Relaxed crystal structures

Ni4Al3Si (R3), relaxed in r2SCAN:
{"group": "R3", "cell": {"a": 6.468, "c": 7.753}, "sites": [["Ni", "3a", 0, 0, 0], ["Ni", "9b", 0.0339, 0.2638, 0.485], ["Al", "9b", 0.1077, 0.7075, 0.9112], ["Si", "3a", 0, 0, 0.7063]]}

PmAlSi (I41md), relaxed in r2SCAN:
{"group": "I4_1md", "cell": {"a": 4.2, "c": 14.524}, "sites": [["Pm", "4a", 0, 0, 0], ["Al", "4a", 0, 0, 0.4162], ["Si", "4a", 0, 0, 0.5821]]}
